Relaxed point defects in Bi2SiO5 (Cmc21)

Each is one defect in a periodic cell, named by the atoms that it adds and removes. Nearby atoms may have rearranged, and its site needn't be the most stable one. Unless it was free, the lattice is the bulk crystal's, which may come from another functional.

One O vacancy (Bi16O39Si8, charge +2), loosely relaxed in r2SCAN:
63
Lattice="7.6182 2.7448 5.3403 7.6182 2.7448 -5.3403 0 10.9794 0" pbc="T T T"
O 7.597 5.612 -4.25
O 7.624 11.098 -4.227
O 8.908 3.621 -3.155
O 6.26 9.175 -3.062
O 9.025 9.186 -3.083
O 6.138 3.799 -3.004
Si 7.585 4.524 -2.989
Si 7.633 10.01 -2.961
Bi 5.156 7.076 -2.674
Bi 10.033 7.12 -2.576
Bi 10.177 12.537 -2.609
Bi 5.081 12.55 -2.523
O 7.69 5.378 -1.568
O 11.434 5.591 -1.564
O 7.649 10.871 -1.556
O 3.86 5.561 -1.463
O 3.83 8.299 -1.455
O 3.741 11.027 -1.452
O 11.381 8.343 -1.446
O 11.468 11.072 -1.42
O 11.502 13.802 -1.402
O 3.834 2.827 -1.194
O 1.324 4.563 -0.489
O 8.988 7.357 -0.474
O 13.811 9.98 -0.462
O 13.863 15.451 -0.523
O 6.218 7.243 -0.43
O 1.376 10.029 -0.408
O 9.064 12.745 -0.373
O 6.29 12.833 -0.449
Si 7.636 6.487 -0.319
Si 7.644 11.969 -0.297
Bi 5.24 4.19 -0.207
Bi 2.336 1.003 -0.037
Bi 2.555 6.67 0.029
Bi 5.062 9.44 0.033
Bi 10.129 9.514 0.016
Bi 12.747 12.223 0.009
Bi 10.129 3.926 0.092
Bi 12.61 6.775 0.061
O 3.78 5.2 1.145
O 7.681 5.65 1.104
O 7.601 11.093 1.115
O 3.809 8.143 1.247
O 11.379 8.193 1.215
O 11.453 10.936 1.235
O 3.773 10.995 1.221
O 11.45 13.632 1.241
O 11.398 5.433 1.276
O 6.216 3.689 2.129
O 8.992 3.675 2.224
O 8.995 9.129 2.214
Si 7.602 4.497 2.317
O 6.224 9.174 2.276
Si 7.625 9.971 2.349
Bi 10.181 12.436 2.597
Bi 5.146 7.052 2.734
Bi 10.099 7.056 2.718
Bi 5.218 12.516 2.84
O 7.595 5.307 3.765
O 7.683 10.809 3.779
Si 7.594 6.437 4.996
Si 7.638 11.899 5.023

One Bi vacancy (Bi15O40Si8, charge -2, atomic moments summing to 0.9 μB), loosely relaxed in r2SCAN:
63
Lattice="7.6182 2.7448 5.3403 7.6182 2.7448 -5.3403 0 10.9794 0" pbc="T T T"
O 7.772 5.557 -4.234
O 7.418 11.101 -4.218
O 6.328 3.642 -3.187
O 8.993 9.284 -3.124
Si 7.691 4.483 -2.972
O 6.24 9.104 -3.043
Si 7.571 10.004 -2.974
O 9.058 3.686 -2.779
Bi 10.123 12.657 -2.85
Bi 5.072 7.007 -2.692
Bi 10.184 6.96 -2.743
Bi 5.072 12.554 -2.574
O 7.535 5.401 -1.595
O 7.544 10.862 -1.554
O 3.892 2.967 -1.5
O 11.421 8.256 -1.458
O 11.403 11.016 -1.47
O 11.465 13.747 -1.502
O 11.385 5.514 -1.431
O 3.758 5.607 -1.437
O 3.833 8.285 -1.446
O 3.906 11.014 -1.36
O 13.885 15.579 -0.498
O 1.36 4.622 -0.43
O 6.199 7.24 -0.383
O 8.962 7.295 -0.422
O 1.411 9.789 -0.377
O 13.857 9.905 -0.368
O 9.056 12.694 -0.421
O 6.3 12.875 -0.42
Si 7.603 6.456 -0.315
Si 7.631 11.972 -0.31
Bi 10.146 3.88 -0.025
Bi 5.054 4.042 0.008
Bi 12.722 6.65 -0.005
Bi 2.493 6.791 -0.003
Bi 5.168 9.409 -0.027
Bi 10.144 9.416 -0.021
Bi 12.645 12.143 0.001
O 7.65 5.582 1.089
O 7.54 11.121 1.115
O 11.437 5.378 1.213
O 3.765 5.522 1.213
O 11.412 8.124 1.223
O 3.832 8.205 1.197
O 11.421 10.847 1.211
O 3.994 10.947 1.211
O 11.441 13.63 1.229
O 3.831 2.867 1.285
O 8.981 3.629 2.191
O 6.298 9.072 2.175
O 6.232 3.759 2.316
O 9.038 9.266 2.253
Si 7.608 9.987 2.341
Si 7.648 4.511 2.368
Bi 5.056 12.6 2.555
Bi 5.059 7.001 2.671
Bi 10.129 7.018 2.717
Bi 10.097 12.608 2.885
O 7.738 5.382 3.756
O 7.472 10.78 3.783
Si 7.676 6.425 5.044
Si 7.558 11.902 5.018

O in place of one Bi atom (Bi15O41Si8, charge +1), loosely relaxed in r2SCAN:
64
Lattice="7.6182 2.7448 5.3403 7.6182 2.7448 -5.3403 0 10.9794 0" pbc="T T T"
O 7.815 5.496 -4.23
O 7.305 11.22 -4.216
O 6.322 3.629 -3.197
O 6.263 9.087 -3.113
O 9.005 9.465 -3.135
Si 7.525 10.077 -3.006
Si 7.712 4.451 -2.95
Bi 5.054 6.957 -2.762
Bi 10.127 6.982 -2.759
O 9.039 3.607 -2.712
Bi 5.172 12.771 -2.613
Bi 10.037 12.567 -2.529
O 7.517 5.386 -1.595
O 3.898 3.068 -1.508
O 3.902 8.396 -1.509
O 7.418 10.878 -1.55
O 11.489 13.759 -1.483
O 11.354 5.562 -1.419
O 3.749 5.699 -1.403
O 11.379 8.252 -1.435
O 11.396 10.985 -1.422
O 3.728 11.197 -1.279
O 1.407 9.599 -0.56
O 13.892 15.645 -0.641
O 9.073 12.579 -0.454
O 1.327 4.648 -0.416
O 6.186 7.186 -0.372
O 8.943 7.297 -0.412
O 6.32 12.979 -0.439
Si 7.618 6.41 -0.303
O 13.821 9.801 -0.326
Si 7.572 11.98 -0.307
O 3.305 11.723 -0.105
Bi 5.022 4.134 0.034
Bi 12.653 6.785 -0.037
Bi 5.37 9.19 -0.033
Bi 10.09 9.42 -0.03
Bi 10.22 3.933 0.066
Bi 2.47 6.913 0.054
Bi 12.697 12.134 0.052
O 3.809 11.05 0.928
O 7.644 5.527 1.09
O 11.471 5.389 1.201
O 3.906 8.25 1.197
O 11.384 8.167 1.24
O 11.368 10.861 1.225
O 7.493 11.193 1.155
O 3.821 2.925 1.314
O 3.729 5.573 1.256
O 11.469 13.603 1.332
O 6.405 8.967 2.029
O 8.956 3.533 2.148
O 9.092 9.433 2.334
Si 7.59 10.007 2.348
O 6.21 3.753 2.398
Si 7.665 4.467 2.38
Bi 5.049 6.969 2.714
Bi 10.072 12.382 2.664
Bi 5.096 12.709 2.659
Bi 10.059 7.127 2.815
O 7.801 5.367 3.748
O 7.247 10.687 3.803
Si 7.505 11.879 4.947
Si 7.681 6.384 5.061

O in place of one Bi atom (Bi15O41Si8, charge -3), loosely relaxed in r2SCAN:
64
Lattice="7.6182 2.7448 5.3403 7.6182 2.7448 -5.3403 0 10.9794 0" pbc="T T T"
O 7.777 5.579 -4.229
O 7.379 11.077 -4.222
O 6.113 3.926 -3.1
O 6.291 9.051 -3.054
O 9.032 9.342 -3.132
Si 7.62 4.484 -2.977
Si 7.582 10 -2.976
Bi 10.175 12.578 -2.873
O 8.767 3.398 -2.82
Bi 5.096 6.985 -2.697
Bi 10.029 6.99 -2.746
Bi 5.025 12.528 -2.636
O 3.849 2.979 -1.581
O 7.754 5.436 -1.599
O 11.368 5.57 -1.611
O 3.755 5.591 -1.471
O 3.829 8.259 -1.451
O 7.549 10.837 -1.55
O 3.996 10.963 -1.462
O 11.477 11.049 -1.495
O 11.397 8.304 -1.448
O 11.414 13.781 -1.429
O 1.236 4.679 -0.539
O 6.373 12.926 -0.545
O 6.148 7.115 -0.437
O 13.79 9.823 -0.382
O 13.967 15.646 -0.444
Si 7.608 6.468 -0.3
O 8.887 7.424 -0.296
O 1.483 9.663 -0.348
Si 7.628 11.956 -0.314
O 9.094 12.6 -0.288
Bi 5.114 4.054 -0.14
Bi 10.053 3.829 -0.02
Bi 12.626 6.707 -0.05
Bi 2.517 6.758 -0.021
Bi 5.126 9.465 -0.028
Bi 10.128 9.486 -0.033
Bi 12.652 12.184 -0.01
O 4.143 2.465 0.951
O 2.723 2.635 1.081
O 11.341 5.388 1.114
O 7.667 5.572 1.09
O 7.406 11.096 1.105
O 3.74 5.307 1.165
O 3.859 8.08 1.177
O 11.367 8.162 1.196
O 11.441 10.894 1.213
O 11.426 13.649 1.2
O 4.109 10.763 1.388
O 8.993 3.623 2.184
O 6.24 3.709 2.223
O 6.402 8.94 2.216
Si 7.637 4.474 2.346
O 9.098 9.398 2.265
Si 7.608 9.982 2.347
Bi 5.098 6.964 2.687
Bi 10.088 7.03 2.661
Bi 5.12 12.459 2.653
Bi 10.174 12.571 2.841
O 7.694 5.319 3.755
O 7.404 10.807 3.771
Si 7.641 6.394 5.02
Si 7.587 11.898 5.036

Si in place of one O atom (Bi16O39Si9, charge +3, atomic moments summing to 0.7 μB), loosely relaxed in r2SCAN:
64
Lattice="7.6182 2.7448 5.3403 7.6182 2.7448 -5.3403 0 10.9794 0" pbc="T T T"
O 7.454 5.492 -4.165
O 7.482 11.093 -4.166
O 8.917 3.558 -3.052
O 6.297 9.021 -3.083
O 9.056 9.31 -3.028
Si 7.586 9.982 -2.933
Si 7.623 4.499 -2.839
Bi 5.132 7 -2.655
O 6.199 3.788 -2.573
Bi 10.138 12.439 -2.58
Bi 4.864 12.579 -2.629
Bi 9.975 7.213 -2.549
O 7.922 5.54 -1.551
O 11.343 5.616 -1.523
O 11.437 8.381 -1.489
O 7.509 10.765 -1.49
O 3.731 10.979 -1.452
O 11.416 13.805 -1.472
O 3.404 2.784 -1.401
O 3.54 5.381 -1.429
O 3.796 8.201 -1.408
O 11.612 11.07 -1.407
O 14.211 10.11 -0.545
O 6.24 7.202 -0.377
O 1.368 9.884 -0.381
O 8.99 12.675 -0.397
Si 3.416 4.11 -0.321
Si 7.609 11.848 -0.258
O 6.167 12.615 -0.324
O 13.821 15.611 -0.321
Si 7.688 6.53 -0.22
O 9.022 7.451 -0.201
Bi 6.067 3.779 -0.063
O 1.67 4.101 -0.113
Bi 12.685 6.646 -0.14
Bi 10.274 9.667 -0.072
Bi 2.332 0.923 0.016
Bi 10.099 3.922 -0.031
Bi 2.503 6.923 0.016
Bi 5.141 9.37 0.015
Bi 12.827 12.288 0.051
O 3.572 5.183 1.031
O 11.34 5.516 1.183
O 7.761 5.712 1.25
O 11.441 8.292 1.173
O 3.756 10.754 1.215
O 11.551 10.974 1.246
O 7.588 11.095 1.19
O 11.453 13.691 1.217
O 3.886 8.045 1.254
O 9.04 3.596 2.197
Bi 9.919 7.184 2.21
O 6.269 9.099 2.213
O 6.284 3.726 2.255
Si 7.712 4.473 2.41
O 9.035 9.295 2.368
Si 7.592 10.009 2.432
Bi 4.865 12.532 2.459
Bi 10.146 12.469 2.591
Bi 5.309 7.063 2.733
O 7.737 5.181 3.891
O 7.464 10.821 3.864
Si 7.75 6.295 5.11
Si 7.512 11.95 5.085
